Relaxed structures: Fm-3m Pt(100) on F-43m AlAs(100)

4 cells of Pt(100) on 2 of AlAs(100), with [01-1] along [001]; the film is strained by +1.8% and +1.8% in the plane and −3.0% along its normal. The learned potential PET-MAD placed the film on the substrate, for up to three pairs of terminations. DFT then relaxed up to 6 Å on each side of the interface, with the rest of the substrate held and the rest of the film rigid, and the same atoms of each slab alone.

The interface (14 Al, 14 As and 24 Pt atoms), relaxed in r2SCAN+rVV10:
52
Lattice="4.0073 4.0073 0 -4.0073 4.0073 0 0 0 44.8" pbc="T T F"
As -2.001 3.984 7.21
Al -3.483 4.006 9.003
Al -0.526 4.009 9.007
As 0.004 2.005 10.319
As 0 6.012 10.322
Al 2.005 5.987 11.748
Al 2.004 2.027 11.75
As -2.004 4.007 13.159
As 2.004 4.007 13.159
Al 0 0 14.576
Al 0 4.007 14.576
As 0 2.004 15.993
As 0 6.011 15.993
Al -2.004 2.004 17.41
Al 2.004 2.004 17.41
As -2.004 4.007 18.827
As 2.004 4.007 18.827
Al 0 0 20.244
Al 0 4.007 20.244
As -0.046 2.004 21.624
As 0.015 6.011 21.673
Al 1.953 2.005 22.996
Al -1.981 2.005 23.127
As 2.021 3.925 24.488
As -1.986 4.091 24.488
Al 0.071 4.362 25.977
Al 0.071 7.663 25.977
As -1.013 2.005 26.724
Pt 0.754 6.013 27.695
Pt 0.974 2.005 28.139
Pt -1.128 4.023 28.142
Pt 2.879 3.995 28.142
Pt -1.067 6.013 30.022
Pt -1.145 2.006 30.078
Pt -3.107 3.982 30.069
Pt 0.9 4.036 30.069
Pt 0.907 2.006 31.982
Pt -1.108 4.007 31.979
Pt 2.899 4.011 31.979
Pt 0.891 6.013 31.988
Pt -1.105 2.006 33.873
Pt -3.109 4.009 33.873
Pt 0.898 4.009 33.873
Pt -1.105 6.013 33.873
Pt 0.9 2.005 35.774
Pt -1.104 4.009 35.774
Pt 2.904 4.009 35.774
Pt 0.9 6.013 35.774
Pt -1.104 2.006 37.628
Pt -3.107 4.01 37.628
Pt 0.9 4.01 37.628
Pt -1.104 6.013 37.628

The slab of F-43m AlAs(100) alone (14 Al and 14 As atoms), relaxed in r2SCAN+rVV10:
28
Lattice="4.0073 4.0073 0 -4.0073 4.0073 0 0 0 33.6" pbc="T T F"
As -2.001 3.984 6.601
Al -3.483 4.006 8.393
Al -0.526 4.009 8.397
As 0.004 2.005 9.709
As 0 6.012 9.712
Al 2.004 2.027 11.14
Al 2.005 5.987 11.138
As -2.004 4.007 12.55
As 2.004 4.007 12.55
Al 0 0 13.967
Al 0 4.007 13.967
As 0 2.004 15.383
As 0 6.011 15.383
Al -2.004 2.004 16.8
Al 2.004 2.004 16.8
As -2.004 4.007 18.217
As 2.004 4.007 18.217
Al 0 0 19.634
Al 0 4.007 19.634
As 0 6.011 21.035
As -0.003 2.004 21.059
Al -1.982 6.011 22.459
Al 1.978 6.012 22.467
As -2.005 4.013 23.9
As 2.002 4.003 23.899
Al -0.003 0.536 25.224
Al -0.002 3.472 25.224
As -0.048 2.004 26.999

The strained slab of Fm-3m Pt(100) alone (24 Pt atoms), relaxed in r2SCAN+rVV10:
24
Lattice="4.0073 4.0073 0 -4.0073 4.0073 0 0 0 23.04" pbc="T T F"
Pt 0.884 2.007 6.821
Pt -1.12 4.011 6.821
Pt 2.888 4.011 6.821
Pt 0.884 6.014 6.821
Pt -1.12 2.007 8.683
Pt -3.124 4.011 8.683
Pt 0.884 4.011 8.683
Pt -1.12 6.015 8.683
Pt 0.883 2.007 10.573
Pt -1.121 4.011 10.573
Pt 2.887 4.011 10.573
Pt 0.883 6.015 10.573
Pt -1.121 2.008 12.47
Pt -3.124 4.011 12.47
Pt 0.883 4.011 12.47
Pt -1.121 6.015 12.47
Pt 0.884 2.007 14.371
Pt -1.119 4.011 14.371
Pt 2.888 4.011 14.371
Pt 0.884 6.015 14.371
Pt -1.119 2.008 16.225
Pt -3.123 4.012 16.225
Pt 0.885 4.012 16.225
Pt -1.119 6.016 16.225

The interface (14 Al, 14 As and 24 Pt atoms), relaxed in r2SCAN+rVV10:
52
Lattice="4.0073 4.0073 0 -4.0073 4.0073 0 0 0 43.2" pbc="T T F"
As -2.002 3.728 7.089
As 2.004 4.293 7.091
Al 2.007 2.007 7.267
Al -4.006 4.005 8.56
Al 0 4.005 8.561
As 0.015 2 10.011
As -0.015 6.009 10.01
Al -2.004 2.004 11.423
Al 2.004 2.004 11.423
As -2.004 4.007 12.84
As 2.004 4.007 12.84
Al 0 0 14.257
Al 0 4.007 14.257
As 0 2.004 15.674
As 0 6.011 15.674
Al -2.004 2.004 17.09
Al 2.004 2.004 17.09
As -2.004 4.007 18.507
As 2.004 4.007 18.507
Al -0.001 0.001 19.938
Al 0.001 4.008 19.908
As 0 2.029 21.343
As 0 5.987 21.342
Al -2.004 2.004 22.788
Al 2.003 2.005 22.788
As -2.347 4.008 24.138
As 2.347 4.008 24.138
Al 0.001 4.008 25.168
Pt -2.119 4.009 26.54
Pt 2.121 4.008 26.539
Pt 0.001 2.013 26.668
Pt 0.001 6.004 26.668
Pt 0 4.009 28.549
Pt 0.001 0.002 28.604
Pt -2.003 2.005 28.567
Pt 2.004 2.006 28.567
Pt 0 2.027 30.472
Pt -2.007 4.009 30.503
Pt 2.008 4.009 30.503
Pt 0 5.991 30.472
Pt 0 0.002 32.375
Pt -2.003 2.005 32.375
Pt 2.004 2.005 32.375
Pt 0 4.009 32.375
Pt 0.002 2.005 34.277
Pt -2.002 4.009 34.277
Pt 2.006 4.009 34.277
Pt 0.002 6.012 34.277
Pt 0.002 0.002 36.131
Pt -2.002 2.006 36.131
Pt 2.006 2.006 36.131
Pt 0.002 4.01 36.131
